Relaxed structures: GeI2

Sheets with different numbers of (0001) layers were taken from layered GeI2, stacked as in the bulk. Each sheet stands free in vacuum, and its atoms and in-plane lattice relaxed.

GeI2 (P63mc), relaxed in rVV10 (our DFT code):
{"group": "P6_3mc", "cell": {"a": 4.292, "c": 13.748}, "sites": [["Ge", "2b", "1/3", "2/3", 0.9999], ["I", "2a", 0, 0, 0.1302], ["I", "2b", "1/3", "2/3", 0.3698]]}

GeI2 (P63mc), relaxed in LDA (ABINIT):
{"group": "P6_3mc", "cell": {"a": 4.144, "c": 13.377}, "sites": [["Ge", "2b", "1/3", "2/3", 0], ["I", "2a", 0, 0, 0.1294], ["I", "2b", "1/3", "2/3", 0.3705]]}

GeI2 (P63mc), relaxed in rev-vdW-DF2 (CP2K):
{"group": "P6_3mc", "cell": {"a": 4.278, "c": 14.117}, "sites": [["Ge", "2b", "1/3", "2/3", 0.9999], ["I", "2a", 0, 0, 0.1288], ["I", "2b", "1/3", "2/3", 0.3712]]}

A sheet of GeI2 (P63mc), 1 layer, relaxed in r2SCAN+rVV10 (our DFT code):
3
Lattice="4.225 0 0 -2.1125 3.659 0 0 0 16.5805" pbc="T T F"
I 2.113 1.22 6.54
Ge 0 2.439 8.29
I 0 0 10.039

A sheet of GeI2 (P63mc), 1 layer, relaxed in rVV10 (our DFT code):
3
Lattice="4.2872 0 0 -2.1436 3.7128 0 0 0 16.5805" pbc="T T F"
I 2.144 1.238 6.496
Ge 0 2.475 8.29
I 0 0 10.084

A sheet of GeI2 (P63mc), 1 layer, relaxed in LDA (ABINIT):
3
Lattice="4.1396 0 0 -2.0698 3.585 0 0 0 16.5805" pbc="T T F"
I 2.07 1.195 6.563
Ge 0 2.39 8.29
I 0 0 10.017

A sheet of GeI2 (P63mc), 1 layer, relaxed in rev-vdW-DF2 (CP2K):
3
Lattice="4.276 0 0 -2.138 3.7031 0 0 0 16.5805" pbc="T T F"
I 2.138 1.234 6.47
Ge 0 2.469 8.29
I 0 0 10.11

A sheet of GeI2 (P63mc), 2 layers, relaxed in r2SCAN+rVV10 (our DFT code):
6
Lattice="4.2226 0 0 -2.1113 3.6569 0 0 0 23.4537" pbc="T T F"
I 2.111 1.219 6.509
Ge 0 2.438 8.259
I 0 0 10.01
I 0 2.438 13.444
Ge 2.111 1.219 15.194
I 0 0 16.943

A sheet of GeI2 (P63mc), 2 layers, relaxed in rVV10 (our DFT code):
6
Lattice="4.2887 0 0 -2.1443 3.7141 0 0 0 23.4537" pbc="T T F"
I 2.144 1.238 6.486
Ge 0 2.476 8.278
I 0 0 10.072
I 0 2.476 13.381
Ge 2.144 1.238 15.175
I 0 0 16.967

A sheet of GeI2 (P63mc), 2 layers, relaxed in rev-vdW-DF2 (CP2K):
6
Lattice="4.2766 0 0 -2.1383 3.7037 0 0 0 23.4537" pbc="T T F"
I 2.138 1.235 6.369
Ge 0 2.469 8.19
I 0 0 10.009
I 0 2.469 13.444
Ge 2.138 1.235 15.263
I 0 0 17.084

A sheet of GeI2 (P63mc), 4 layers, relaxed in r2SCAN+rVV10 (our DFT code):
12
Lattice="4.2244 0 0 -2.1122 3.6585 0 0 0 37.2" pbc="T T F"
I 2.112 1.219 6.505
Ge 0 2.439 8.254
I 0 0 10.003
I 0 2.439 13.408
Ge 2.112 1.219 15.156
I 0 0 16.903
I 2.112 1.219 20.296
Ge 0 2.439 22.044
I 0 0 23.791
I 0 2.439 27.196
Ge 2.112 1.219 28.945
I 0 0 30.694

A sheet of GeI2 (P63mc), 4 layers, relaxed in rVV10 (our DFT code):
12
Lattice="4.2889 0 0 -2.1444 3.7143 0 0 0 37.2" pbc="T T F"
I 2.144 1.238 6.467
Ge 0 2.476 8.26
I 0 0 10.054
I 0 2.476 13.362
Ge 2.144 1.238 15.155
I 0 0 16.948
I 2.144 1.238 20.252
Ge 0 2.476 22.045
I 0 0 23.837
I 0 2.476 27.146
Ge 2.144 1.238 28.939
I 0 0 30.732

A sheet of GeI2 (P63mc), 4 layers, relaxed in rev-vdW-DF2 (CP2K):
12
Lattice="4.2791 0 0 -2.1395 3.7058 0 0 0 37.2" pbc="T T F"
I 2.14 1.235 6.198
Ge 0 2.471 8.018
I 0 0 9.837
I 0 2.471 13.256
Ge 2.14 1.235 15.075
I 0 0 16.893
I 2.14 1.235 20.307
Ge 0 2.471 22.125
I 0 0 23.943
I 0 2.471 27.363
Ge 2.14 1.235 29.181
I 0 0 31.001
